Relaxed surfaces of Pt4ZnSi3Al4 (R3m)

Miller indices refer to the conventional cell with roughly a = 4.1 Å, c = 40.8 Å. A slab's termination, or an adsorbate's site, needn't be the most stable one. Unless it was free, the lattice is the bulk crystal's, which may come from another functional.

A (0001) slab (4 Al, 4 Pt, 3 Si and 1 Zn atoms), relaxed in r2SCAN with the first 6 atoms held:
12
Lattice="4.1384 0 0 -2.0692 3.584 0 0 0 25.8623" pbc="T T F"
Al 0 2.389 10.449
Pt 2.069 1.195 11.306
Al 0 0 12.191
Al 2.069 1.195 13.861
Pt 0 0 14.797
Si 0 2.389 15.444
Si 0 0 7.329
Pt 0 2.389 7.863
Al 2.069 1.195 8.769
Si 0 0 17.378
Pt 0 2.389 17.819
Zn 2.069 1.195 18.611
